Relaxed structures: Pnma PdGe(111) on Fm-3m ZrN(100)

2 cells of PdGe(111) on 9 of ZrN(100), with [01-1] along [01-3]; the film is strained by +2.2% and −2.0% in the plane and +0.1% along its normal. The learned potential PET-MAD placed the film on the substrate, for up to three pairs of terminations. DFT then relaxed up to 6 Å on each side of the interface, with the rest of the substrate held and the rest of the film rigid, and the same atoms of each slab alone.

The interface (40 Ge, 54 N, 40 Pd and 54 Zr atoms), relaxed in r2SCAN+rVV10:
188
Lattice="3.2387 6.4773 0 -12.9546 3.2387 0 0 0 40.32" pbc="T T F"
N -12.95 3.24 7.223
N -9.712 3.24 7.223
N -6.473 3.24 7.223
N -3.234 3.24 7.223
N 0.004 3.24 7.223
N -9.712 6.478 7.223
N -6.473 6.478 7.223
N -3.234 6.478 7.223
N 0.004 6.478 7.223
Zr -4.856 1.62 7.427
Zr -1.618 1.62 7.427
Zr -11.334 4.858 7.427
Zr -8.095 4.858 7.427
Zr -4.856 4.858 7.427
Zr -1.618 4.858 7.427
Zr 1.621 4.858 7.427
Zr -8.095 8.097 7.427
Zr -4.856 8.097 7.427
N -4.856 1.619 9.578
N -1.617 1.619 9.578
Zr -9.716 3.237 9.611
Zr -6.478 3.237 9.611
Zr -3.239 3.238 9.611
Zr 0 3.238 9.611
N -11.333 4.857 9.578
N -8.095 4.857 9.578
N -4.856 4.857 9.578
N -1.617 4.857 9.578
N 1.621 4.857 9.578
Zr -9.716 6.476 9.611
Zr -6.478 6.476 9.611
Zr -3.239 6.476 9.611
Zr -0.001 6.476 9.611
Zr 3.238 6.476 9.611
N -8.095 8.096 9.578
N -4.856 8.096 9.578
N 0 0 11.888
Zr -4.858 1.619 11.888
Zr -1.619 1.619 11.888
N -9.716 3.239 11.888
N -6.477 3.239 11.888
N -3.239 3.239 11.888
N 0 3.239 11.888
Zr -11.335 4.858 11.888
Zr -8.097 4.858 11.888
Zr -4.858 4.858 11.888
Zr -1.619 4.858 11.888
Zr 1.619 4.858 11.888
N -9.716 6.477 11.888
N -6.477 6.477 11.888
N -3.239 6.477 11.888
N 0 6.477 11.888
Zr -8.097 8.097 11.888
Zr -4.858 8.097 11.888
Zr 0 0 14.178
N -4.858 1.619 14.178
N -1.619 1.619 14.178
Zr -9.716 3.239 14.178
Zr -6.477 3.239 14.178
Zr -3.239 3.239 14.178
Zr 0 3.239 14.178
N -11.335 4.858 14.178
N -8.097 4.858 14.178
N -4.858 4.858 14.178
N -1.619 4.858 14.178
N 1.619 4.858 14.178
Zr -9.716 6.477 14.178
Zr -6.477 6.477 14.178
Zr -3.239 6.477 14.178
Zr 0 6.477 14.178
N -8.097 8.097 14.178
N -4.858 8.097 14.178
Zr -4.859 4.85 16.443
Zr -4.859 1.599 16.451
Zr -1.605 1.614 16.468
N -3.232 3.232 16.541
Zr -8.113 4.849 16.475
Zr -11.327 4.862 16.474
Zr -1.598 4.864 16.469
Zr 1.643 4.865 16.48
N -6.487 6.456 16.538
N -3.237 6.463 16.548
Zr -8.121 8.073 16.46
Zr -4.859 8.07 16.456
N -12.945 3.241 16.56
N -9.721 3.216 16.552
N -6.487 3.221 16.553
N 0.012 3.247 16.555
N -9.713 6.467 16.577
N 0.01 6.474 16.567
N -1.591 1.631 18.646
N -4.855 8.019 18.644
N -4.855 1.6 18.672
N -11.336 4.816 18.698
N -8.126 4.834 18.684
N -4.878 4.81 18.665
N -1.648 4.871 18.658
N 1.681 4.919 18.654
N -8.112 8.082 18.654
Zr -9.765 3.179 18.786
Zr -6.466 3.161 18.803
Zr 0.082 3.244 18.823
Zr -3.274 3.279 18.778
Zr -6.453 6.441 18.826
Zr -3.236 6.463 18.862
Zr -0.006 6.492 18.883
Zr -9.71 9.699 18.922
Zr -9.695 6.48 19.01
Pd -1.803 2.009 20.761
Pd -8.217 4.06 20.823
Pd -0.498 4.633 21.119
Pd -6.761 6.396 21.427
Ge 1.734 3.597 21.461
Ge -4.607 5.239 21.531
Pd -8.986 8.125 21.789
Ge -6.849 2.276 21.88
Pd -2.507 6.534 21.921
Ge 0.001 6.852 21.946
Ge -6.37 8.688 21.87
Ge -0.335 0.546 22.032
Pd -4.382 2.657 21.982
Pd -10.834 4.285 22.192
Ge -2.315 3.852 22.449
Ge -8.812 5.676 22.548
Pd 0.081 2.768 23.25
Pd -6.343 4.4 23.3
Pd 1.538 5.35 23.485
Pd -4.889 7.074 23.525
Ge -2.729 5.941 24.348
Ge -9.179 7.637 24.323
Pd -0.57 7.209 24.481
Pd -6.994 8.886 24.522
Ge -1.248 1.055 24.702
Ge -7.68 2.747 24.714
Ge -4.838 3.003 24.651
Ge -11.325 4.668 24.693
Pd -2.322 3.318 24.901
Pd -8.786 4.985 24.961
Ge -0.194 4.636 25.093
Ge -6.649 6.302 25.078
Pd -4.439 5.209 25.934
Pd -10.898 6.858 25.946
Pd -2.929 7.789 26.206
Pd -9.406 9.409 26.206
Ge -0.665 6.769 27.026
Ge -7.142 8.389 27.026
Pd -1.771 1.587 27.246
Pd -8.248 3.206 27.246
Ge 0.776 1.89 27.444
Ge -5.701 3.509 27.444
Ge -2.863 3.856 27.387
Ge -9.341 5.475 27.387
Pd -0.315 4.16 27.588
Pd -6.793 5.78 27.588
Ge 1.815 5.456 27.806
Ge -4.662 7.075 27.806
Pd -2.408 6.037 28.622
Pd -8.885 7.656 28.622
Pd -4.155 2.124 28.868
Pd -10.633 3.744 28.868
Ge -1.932 1.08 29.75
Ge -8.41 2.699 29.75
Pd 0.193 2.391 29.887
Pd -6.284 4.01 29.887
Ge -3.74 4.307 30.151
Ge -0.916 4.626 30.18
Ge -10.217 5.927 30.151
Ge -7.394 6.245 30.18
Pd 1.643 4.954 30.252
Pd -4.834 6.573 30.252
Ge -2.696 7.92 30.459
Ge -9.174 9.54 30.459
Pd -0.465 6.846 31.265
Pd -6.942 8.465 31.265
Pd -2.208 2.872 31.609
Pd -8.685 4.491 31.609
Ge -0.09 1.78 32.471
Ge -6.567 3.4 32.471
Pd -4.367 4.662 32.516
Pd -10.844 6.282 32.516
Ge 0.998 5.253 32.839
Ge -5.479 6.872 32.839
Pd -2.986 7.239 32.752
Pd -9.464 8.858 32.752
Ge -1.703 5.063 32.909
Ge -8.181 6.682 32.909
Ge -4.15 2.179 33.105
Ge -10.628 3.799 33.105

The strained slab of Pnma PdGe(111) alone (40 Ge and 40 Pd atoms), relaxed in r2SCAN+rVV10:
80
Lattice="3.2387 6.4773 0 -12.9546 3.2387 0 0 0 25.6" pbc="T T F"
Pd -1.789 2.083 6.723
Pd -8.266 3.702 6.723
Pd -0.265 4.577 6.997
Pd -6.742 6.197 6.997
Ge -4.599 5.061 7.34
Ge -11.076 6.68 7.34
Ge -0.291 0.554 7.748
Ge -6.768 2.174 7.748
Ge 0.023 6.858 7.696
Ge -6.454 8.478 7.696
Pd -2.455 6.448 7.846
Pd -8.933 8.068 7.846
Pd -4.349 2.565 8.113
Pd -10.827 4.184 8.113
Ge -2.227 3.915 8.225
Ge -8.704 5.534 8.224
Pd 0.129 2.757 9.132
Pd -6.349 4.376 9.132
Pd 1.566 5.329 9.275
Pd -4.911 6.948 9.275
Ge -2.689 5.925 10.217
Ge -9.166 7.544 10.217
Pd -0.514 7.19 10.344
Pd -6.991 8.809 10.344
Ge -1.214 1.032 10.502
Ge -7.691 2.651 10.502
Ge -4.827 2.988 10.543
Ge -11.304 4.607 10.543
Pd -2.301 3.304 10.717
Pd -8.778 4.923 10.717
Ge -0.171 4.624 10.903
Ge -6.649 6.243 10.903
Pd -4.411 5.195 11.795
Pd -10.888 6.814 11.796
Pd -2.909 7.747 12.035
Pd -9.386 9.367 12.035
Ge -0.645 6.727 12.855
Ge -7.122 8.347 12.855
Pd -1.751 1.545 13.075
Pd -8.228 3.164 13.075
Ge -2.843 3.814 13.216
Ge -9.32 5.433 13.216
Ge 0.796 1.848 13.273
Ge -5.681 3.467 13.273
Pd -0.295 4.119 13.418
Pd -6.773 5.738 13.418
Ge 1.835 5.414 13.636
Ge -4.642 7.033 13.636
Pd -2.388 5.995 14.451
Pd -8.865 7.614 14.451
Pd -4.135 2.082 14.697
Pd -10.613 3.702 14.697
Ge -1.912 1.038 15.58
Ge -8.389 2.657 15.58
Pd 0.213 2.349 15.716
Pd -6.264 3.968 15.716
Ge -3.72 4.265 15.98
Ge -0.896 4.584 16.01
Ge -10.197 5.885 15.98
Ge -7.374 6.204 16.01
Pd 1.663 4.912 16.081
Pd -4.814 6.531 16.081
Ge -2.676 7.878 16.288
Ge -9.154 9.498 16.288
Pd -0.445 6.804 17.095
Pd -6.922 8.423 17.095
Pd -2.188 2.83 17.438
Pd -8.665 4.449 17.438
Ge -0.07 1.738 18.301
Ge -6.547 3.357 18.301
Pd -4.347 4.62 18.346
Pd -10.824 6.24 18.346
Pd -2.966 7.197 18.581
Pd -9.444 8.816 18.581
Ge -1.683 5.021 18.738
Ge 1.018 5.211 18.669
Ge -8.161 6.64 18.738
Ge -5.459 6.83 18.669
Ge -4.13 2.137 18.935
Ge -10.608 3.757 18.935

The interface (40 Ge, 54 N, 40 Pd and 54 Zr atoms), relaxed in r2SCAN+rVV10:
188
Lattice="3.2387 6.4773 0 -12.9546 3.2387 0 0 0 40.32" pbc="T T F"
N -12.95 3.24 7.186
N -9.712 3.24 7.186
N -6.473 3.24 7.186
N -3.234 3.24 7.186
N 0.004 3.24 7.186
N -9.712 6.478 7.186
N -6.473 6.478 7.186
N -3.234 6.478 7.186
N 0.004 6.478 7.186
Zr -4.856 1.62 7.389
Zr -1.618 1.62 7.389
Zr -11.334 4.858 7.389
Zr -8.095 4.858 7.389
Zr -4.856 4.858 7.389
Zr -1.618 4.858 7.389
Zr 1.621 4.858 7.389
Zr -8.095 8.097 7.389
Zr -4.856 8.097 7.389
N -4.856 1.619 9.541
N -1.617 1.619 9.541
N -11.333 4.857 9.541
N -8.095 4.857 9.541
N -4.856 4.857 9.541
N -1.617 4.857 9.541
N 1.621 4.857 9.541
N -8.095 8.096 9.541
N -4.856 8.096 9.541
Zr -9.716 3.237 9.574
Zr -6.478 3.237 9.574
Zr -3.239 3.238 9.574
Zr 0 3.238 9.574
Zr -9.716 6.476 9.574
Zr -6.478 6.476 9.574
Zr -3.239 6.476 9.574
Zr -0.001 6.476 9.574
Zr 3.238 6.476 9.574
N 0 0 11.85
Zr -4.858 1.619 11.85
Zr -1.619 1.619 11.85
N -9.716 3.239 11.85
N -6.477 3.239 11.85
N -3.239 3.239 11.85
N 0 3.239 11.85
Zr -11.335 4.858 11.85
Zr -8.097 4.858 11.85
Zr -4.858 4.858 11.85
Zr -1.619 4.858 11.85
Zr 1.619 4.858 11.85
N -9.716 6.477 11.85
N -6.477 6.477 11.85
N -3.239 6.477 11.85
N 0 6.477 11.85
Zr -8.097 8.097 11.85
Zr -4.858 8.097 11.85
Zr 0 0 14.14
N -4.858 1.619 14.14
N -1.619 1.619 14.14
Zr -9.716 3.239 14.14
Zr -6.477 3.239 14.14
Zr -3.239 3.239 14.14
Zr 0 3.239 14.14
N -11.335 4.858 14.14
N -8.097 4.858 14.14
N -4.858 4.858 14.14
N -1.619 4.858 14.14
N 1.619 4.858 14.14
Zr -9.716 6.477 14.14
Zr -6.477 6.477 14.14
Zr -3.239 6.477 14.14
Zr 0 6.477 14.14
N -8.097 8.097 14.14
N -4.858 8.097 14.14
Zr -4.85 1.591 16.435
Zr -11.347 4.862 16.433
Zr -8.098 4.865 16.41
Zr -4.85 4.874 16.416
Zr -1.606 4.878 16.448
Zr 1.61 4.878 16.438
Zr -8.117 8.083 16.427
Zr -4.862 8.077 16.418
N -0.003 0.001 16.541
Zr -1.637 1.611 16.458
N -9.721 3.23 16.513
N -6.474 3.23 16.457
N -3.239 3.245 16.512
N -0.005 3.237 16.535
N -9.725 6.474 16.524
N -6.485 6.478 16.509
N -3.24 6.479 16.519
N 0.003 6.478 16.498
N -4.824 1.597 18.623
N -1.664 1.575 18.643
N -11.314 4.836 18.62
N -8.09 4.84 18.614
N -4.869 4.859 18.614
N -1.625 4.903 18.611
N 1.618 4.858 18.637
N -8.112 8.085 18.636
N -4.86 8.102 18.633
Zr -9.761 3.2 18.74
Zr -6.5 3.224 18.695
Zr -3.302 3.267 18.753
Zr 0.058 3.274 18.788
Zr -6.442 6.471 18.848
Zr -9.689 6.463 18.86
Zr -3.253 6.478 18.899
Zr 3.206 6.47 18.867
Zr -0.047 6.467 19.147
Pd -1.693 2.234 20.745
Pd -8.14 4.404 20.769
Ge 0.641 1.587 21.426
Ge -5.91 2.986 21.353
Ge -1.238 4.62 21.518
Ge 1.476 5.164 21.485
Ge -4.971 6.571 21.521
Pd -3.745 4.313 21.627
Ge -7.695 6.686 21.616
Pd -10.263 6.247 21.662
Pd -2.423 6.81 21.737
Pd -8.936 8.801 21.809
Ge -3.635 1.674 22.042
Ge -9.964 3.432 22.003
Pd -7.755 2.301 22.861
Pd -1.252 0.743 23.036
Pd -6.297 4.896 23.099
Pd 0.241 3.332 23.266
Ge -4.083 3.837 24.025
Ge -10.518 5.437 24.041
Pd -8.393 6.778 24.141
Pd -1.926 5.127 24.153
Ge -5.838 7.079 24.325
Ge -3 7.382 24.307
Ge 0.64 5.511 24.37
Ge -9.466 9.025 24.388
Pd -3.712 1.254 24.55
Pd -10.158 2.878 24.512
Ge -8.026 4.184 24.734
Ge -1.576 2.594 24.769
Pd 0.674 1.503 25.617
Pd -5.83 3.103 25.581
Pd -4.318 5.687 25.848
Pd -10.795 7.304 25.849
Ge -2.063 4.649 26.672
Ge -8.54 6.269 26.672
Pd 0.069 5.945 26.891
Pd -6.408 7.564 26.891
Ge -4.262 1.736 27.032
Ge -10.739 3.356 27.032
Ge 2.617 6.248 27.09
Ge -3.861 7.867 27.09
Pd -1.714 2.041 27.234
Pd -8.191 3.66 27.234
Ge 0.417 3.336 27.452
Ge -6.061 4.955 27.452
Pd -3.799 3.936 28.273
Pd -10.276 5.555 28.273
Pd -2.308 6.505 28.526
Pd -8.786 8.124 28.526
Ge -0.088 5.426 29.373
Ge -6.565 7.045 29.373
Pd 2.039 6.74 29.539
Pd -4.438 8.359 29.539
Ge -5.141 2.219 29.786
Ge -2.288 2.518 29.795
Ge -11.619 3.839 29.786
Ge -8.765 4.137 29.795
Pd 0.258 2.85 29.944
Pd -6.219 4.469 29.944
Ge -4.076 5.791 30.118
Ge -10.553 7.41 30.118
Pd -1.883 4.739 30.873
Pd -8.36 6.358 30.873
Pd -0.376 7.273 31.157
Pd -6.853 8.893 31.157
Ge 1.917 6.179 32.068
Ge -4.561 7.798 32.068
Pd -5.642 2.527 32.244
Pd -12.119 4.147 32.244
Pd -4.316 5.137 32.434
Pd -10.793 6.757 32.434
Ge -3.047 2.956 32.507
Ge -9.524 4.575 32.507
Ge -0.433 2.989 32.625
Ge -6.911 4.608 32.625
Ge -2.185 6.487 32.871
Ge -8.662 8.106 32.871
Pd -0.051 5.296 33.134
Pd -6.528 6.915 33.134

The strained slab of Pnma PdGe(111) alone (40 Ge and 40 Pd atoms), relaxed in r2SCAN+rVV10:
80
Lattice="3.2387 6.4773 0 -12.9546 3.2387 0 0 0 25.6" pbc="T T F"
Pd -1.575 2.705 6.694
Pd -8.052 4.324 6.694
Ge 0.56 1.5 6.989
Ge -5.917 3.119 6.989
Ge -1.26 5.027 7.221
Ge -7.737 6.647 7.221
Pd -3.785 4.478 7.449
Ge 1.398 5.025 7.355
Pd -10.262 6.098 7.449
Ge -5.079 6.644 7.355
Pd -2.53 7.087 7.623
Pd -9.007 8.707 7.623
Ge -3.564 1.795 7.687
Ge -10.041 3.414 7.687
Pd -1.297 0.732 8.677
Pd -7.774 2.351 8.677
Pd 0.234 3.259 8.953
Pd -6.243 4.878 8.953
Ge -4.044 3.832 9.767
Ge -10.521 5.451 9.767
Pd -1.907 5.171 9.907
Pd -8.384 6.79 9.906
Ge 0.626 5.491 10.073
Ge -5.852 7.11 10.073
Ge -2.991 7.427 10.08
Ge -9.468 9.046 10.08
Pd -3.702 1.271 10.279
Pd -10.179 2.89 10.279
Ge -1.575 2.586 10.472
Ge -8.053 4.205 10.472
Pd 0.671 1.515 11.357
Pd -5.806 3.134 11.357
Pd -4.314 5.706 11.59
Pd -10.791 7.325 11.59
Ge -2.054 4.659 12.41
Ge -8.531 6.278 12.41
Pd 0.078 5.954 12.629
Pd -6.399 7.573 12.629
Ge -4.253 1.745 12.77
Ge -10.73 3.365 12.77
Ge 2.625 6.257 12.827
Ge -3.852 7.876 12.827
Pd -1.705 2.05 12.972
Pd -8.182 3.669 12.972
Ge 0.425 3.345 13.19
Ge -6.052 4.965 13.19
Pd -3.79 3.945 14.01
Pd -10.267 5.564 14.01
Pd -2.3 6.514 14.264
Pd -8.777 8.133 14.264
Ge -0.079 5.435 15.111
Ge -6.556 7.054 15.111
Pd 2.048 6.749 15.276
Pd -4.43 8.368 15.276
Ge -5.133 2.228 15.524
Ge -2.279 2.527 15.533
Ge -11.61 3.848 15.524
Ge -8.756 4.146 15.533
Pd 0.267 2.859 15.681
Pd -6.21 4.478 15.681
Ge -4.067 5.8 15.856
Ge -10.544 7.419 15.856
Pd -1.874 4.748 16.61
Pd -8.351 6.367 16.61
Pd -0.367 7.282 16.895
Pd -6.845 8.902 16.895
Ge 1.925 6.188 17.805
Ge -4.552 7.807 17.805
Pd -5.633 2.537 17.982
Pd -12.11 4.156 17.982
Ge -3.038 2.965 18.244
Ge -9.515 4.584 18.244
Pd -4.307 5.146 18.172
Pd -10.784 6.766 18.172
Ge -0.425 2.998 18.362
Ge -6.902 4.617 18.362
Ge -2.176 6.496 18.609
Ge -8.653 8.116 18.609
Pd -0.042 5.305 18.872
Pd -6.519 6.924 18.872

The interface (40 Ge, 54 N, 40 Pd and 54 Zr atoms), relaxed in r2SCAN+rVV10:
188
Lattice="3.2387 6.4773 0 -12.9546 3.2387 0 0 0 40.32" pbc="T T F"
N -12.95 3.24 7.034
N -9.712 3.24 7.034
N -6.473 3.24 7.034
N -3.234 3.24 7.034
N 0.004 3.24 7.034
N -9.712 6.478 7.034
N -6.473 6.478 7.034
N -3.234 6.478 7.034
N 0.004 6.478 7.034
Zr -4.856 1.62 7.238
Zr -1.618 1.62 7.238
Zr -11.334 4.858 7.238
Zr -8.095 4.858 7.238
Zr -4.856 4.858 7.238
Zr -1.618 4.858 7.238
Zr 1.621 4.858 7.238
Zr -8.095 8.097 7.238
Zr -4.856 8.097 7.238
N -4.856 1.619 9.389
N -1.617 1.619 9.389
Zr -9.716 3.237 9.422
Zr -6.478 3.237 9.422
Zr -3.239 3.238 9.422
Zr 0 3.238 9.422
N -11.333 4.857 9.389
N -8.095 4.857 9.389
N -4.856 4.857 9.389
N -1.617 4.857 9.389
N 1.621 4.857 9.389
Zr -9.716 6.476 9.422
Zr -6.478 6.476 9.422
Zr -3.239 6.476 9.422
Zr -0.001 6.476 9.422
Zr 3.238 6.476 9.422
N -8.095 8.096 9.389
N -4.856 8.096 9.389
N 0 0 11.699
Zr -4.858 1.619 11.699
Zr -1.619 1.619 11.699
N -9.716 3.239 11.699
N -6.477 3.239 11.699
N -3.239 3.239 11.699
N 0 3.239 11.699
Zr -11.335 4.858 11.699
Zr -8.097 4.858 11.699
Zr -4.858 4.858 11.699
Zr -1.619 4.858 11.699
Zr 1.619 4.858 11.699
N -9.716 6.477 11.699
N -6.477 6.477 11.699
N -3.239 6.477 11.699
N 0 6.477 11.699
Zr -8.097 8.097 11.699
Zr -4.858 8.097 11.699
Zr 0 0 13.989
N -4.858 1.619 13.989
N -1.619 1.619 13.989
Zr -9.716 3.239 13.989
Zr -6.477 3.239 13.989
Zr -3.239 3.239 13.989
Zr 0 3.239 13.989
N -11.335 4.858 13.989
N -8.097 4.858 13.989
N -4.858 4.858 13.989
N -1.619 4.858 13.989
N 1.619 4.858 13.989
Zr -9.716 6.477 13.989
Zr -6.477 6.477 13.989
Zr -3.239 6.477 13.989
Zr 0 6.477 13.989
N -8.097 8.097 13.989
N -4.858 8.097 13.989
Zr -4.839 1.62 16.274
Zr -1.608 1.61 16.32
N -6.477 3.244 16.339
Zr -4.855 4.847 16.273
Zr -1.601 4.834 16.292
Zr -11.362 4.858 16.311
Zr -8.11 4.868 16.276
Zr 1.621 4.856 16.313
N -3.237 6.473 16.304
Zr -8.115 8.125 16.295
Zr -4.859 8.115 16.26
N -9.719 3.247 16.361
N -3.239 3.239 16.374
N -0.002 3.236 16.372
N -9.716 6.477 16.36
N -6.479 6.484 16.352
N -0.001 6.474 16.372
N 3.235 6.475 16.391
N -8.072 8.092 18.438
N -4.854 1.629 18.458
N -1.621 1.646 18.475
N 1.565 4.822 18.497
N -11.306 4.875 18.481
N -8.082 4.88 18.462
N -4.878 4.879 18.48
N -1.63 4.853 18.452
N -4.848 8.07 18.487
Zr -6.451 6.484 18.602
Zr -3.222 6.523 18.551
Zr -9.707 3.253 18.712
Zr -6.525 3.267 18.673
Zr -3.293 3.26 18.729
Zr 0.022 6.427 18.706
Zr -9.705 6.475 18.667
Zr -0.039 3.221 18.864
Zr -9.701 9.685 18.918
Ge -1.854 0.985 21.183
Ge -11.978 4.841 21.172
Ge -3.205 5.867 21.186
Ge -9.621 7.771 21.153
Ge -8.268 3.025 21.307
Ge -5.465 3.15 21.323
Pd -1.117 7.32 21.274
Pd -10.767 2.718 21.379
Ge -0.713 4.689 21.36
Pd -2.832 3.308 21.525
Ge -7.173 6.479 21.493
Pd -9.411 5.247 21.581
Pd 1.375 3.732 22.537
Pd -5.063 5.285 22.672
Pd -3.581 7.87 22.827
Pd 2.902 6.277 22.908
Ge -1.372 6.763 23.665
Ge -7.823 8.377 23.692
Pd -2.445 1.564 23.829
Pd -8.943 3.267 23.824
Ge 0.095 1.996 23.991
Ge -6.405 3.575 24.022
Ge -3.531 3.819 24.025
Ge -10.056 5.524 24.03
Pd -1.036 4.211 24.081
Pd -7.522 5.851 24.092
Ge 1.093 5.491 24.383
Ge -5.374 7.153 24.398
Pd -3.134 6.041 25.232
Pd -9.585 7.699 25.289
Pd -4.877 2.13 25.496
Pd -11.349 3.772 25.501
Ge -2.615 1.113 26.319
Ge -9.093 2.732 26.319
Pd -0.483 2.408 26.539
Pd -6.96 4.027 26.539
Ge -4.413 4.331 26.737
Ge -1.575 4.677 26.68
Ge -10.89 5.95 26.737
Ge -8.053 6.296 26.68
Pd 0.972 4.982 26.881
Pd -5.505 6.601 26.881
Ge 3.103 6.277 27.099
Ge -3.374 7.896 27.099
Pd -1.113 6.877 27.92
Pd -7.59 8.496 27.92
Pd -2.848 2.974 28.212
Pd -9.325 4.594 28.212
Ge -0.633 1.903 29.038
Ge -7.111 3.522 29.038
Pd 1.492 3.225 29.221
Pd -4.986 4.845 29.221
Ge -2.449 5.183 29.404
Ge 0.403 5.499 29.45
Ge -8.927 6.802 29.404
Ge -6.075 7.118 29.45
Pd -3.529 7.438 29.583
Pd -10.006 9.058 29.583
Ge -4.599 2.231 29.755
Ge -11.077 3.85 29.755
Pd -2.375 1.195 30.646
Pd -8.852 2.814 30.646
Pd -0.955 3.761 30.779
Pd -7.432 5.381 30.779
Ge -5.099 4.302 31.713
Ge -11.576 5.921 31.713
Pd -2.941 5.559 31.837
Pd -9.418 7.179 31.837
Pd -4.799 1.75 32.131
Pd -11.276 3.369 32.131
Ge -0.516 5.976 32.177
Ge 2.421 6.175 32.174
Ge -6.993 7.595 32.177
Ge -4.056 7.794 32.174
Ge -2.678 3.099 32.596
Ge -9.155 4.719 32.596
Pd -0.557 1.95 32.958
Pd -7.035 3.57 32.958
Pd 1.017 4.522 33.29
Pd -5.461 6.141 33.29

The strained slab of Pnma PdGe(111) alone (40 Ge and 40 Pd atoms), relaxed in r2SCAN+rVV10:
80
Lattice="3.2387 6.4773 0 -12.9546 3.2387 0 0 0 25.6" pbc="T T F"
Ge -3.134 6.043 6.65
Ge -9.611 7.662 6.65
Ge -1.821 1.382 6.905
Ge -8.299 3.002 6.905
Ge -5.588 3.15 6.892
Ge -12.065 4.769 6.892
Pd -1.053 7.467 7.02
Pd -7.53 9.086 7.02
Pd -2.985 3.55 7.237
Ge -0.732 4.807 7.199
Pd -9.462 5.17 7.237
Ge -7.209 6.426 7.199
Pd 1.384 3.74 8.148
Pd -5.093 5.359 8.149
Pd 2.887 6.239 8.478
Pd -3.59 7.858 8.478
Ge -1.352 6.79 9.322
Ge -7.83 8.41 9.322
Pd -2.454 1.666 9.503
Pd -8.931 3.285 9.503
Ge 0.081 1.994 9.606
Ge -6.396 3.614 9.606
Ge -3.558 3.934 9.622
Ge -10.035 5.554 9.622
Pd -1.038 4.236 9.827
Pd -7.515 5.856 9.827
Ge 1.098 5.536 10.002
Ge -5.379 7.155 10.002
Pd -3.126 6.112 10.913
Pd -9.604 7.731 10.913
Pd -4.871 2.197 11.137
Pd -11.349 3.816 11.137
Ge -2.611 1.152 11.963
Ge -9.088 2.771 11.963
Pd -0.479 2.447 12.182
Pd -6.956 4.066 12.182
Ge -1.571 4.716 12.323
Ge -8.048 6.336 12.323
Ge -4.409 4.37 12.381
Ge -10.886 5.989 12.381
Pd 0.977 5.021 12.525
Pd -5.5 6.64 12.525
Ge 3.107 6.316 12.743
Ge -3.37 7.935 12.743
Pd -1.108 6.916 13.564
Pd -7.586 8.535 13.564
Pd -2.843 3.013 13.856
Pd -9.321 4.633 13.856
Ge -0.629 1.942 14.682
Ge -7.106 3.561 14.682
Pd 1.496 3.265 14.865
Pd -4.981 4.884 14.865
Ge -2.445 5.222 15.048
Ge -8.922 6.841 15.048
Ge 0.407 5.538 15.094
Ge -6.071 7.157 15.094
Pd -3.525 7.478 15.227
Pd -10.002 9.097 15.227
Ge -4.595 2.27 15.398
Ge -11.073 3.889 15.398
Pd -2.371 1.234 16.289
Pd -8.848 2.853 16.289
Pd -0.951 3.8 16.423
Pd -7.428 5.42 16.423
Ge -5.095 4.341 17.356
Ge -11.572 5.96 17.356
Pd -2.936 5.598 17.481
Pd -9.414 7.218 17.481
Pd -4.794 1.789 17.775
Pd -11.272 3.408 17.775
Ge -0.512 6.015 17.82
Ge 2.425 6.214 17.818
Ge -6.989 7.634 17.82
Ge -4.052 7.833 17.818
Ge -2.673 3.139 18.24
Ge -9.151 4.758 18.24
Pd -0.553 1.989 18.602
Pd -7.03 3.609 18.602
Pd 1.021 4.561 18.933
Pd -5.457 6.18 18.933
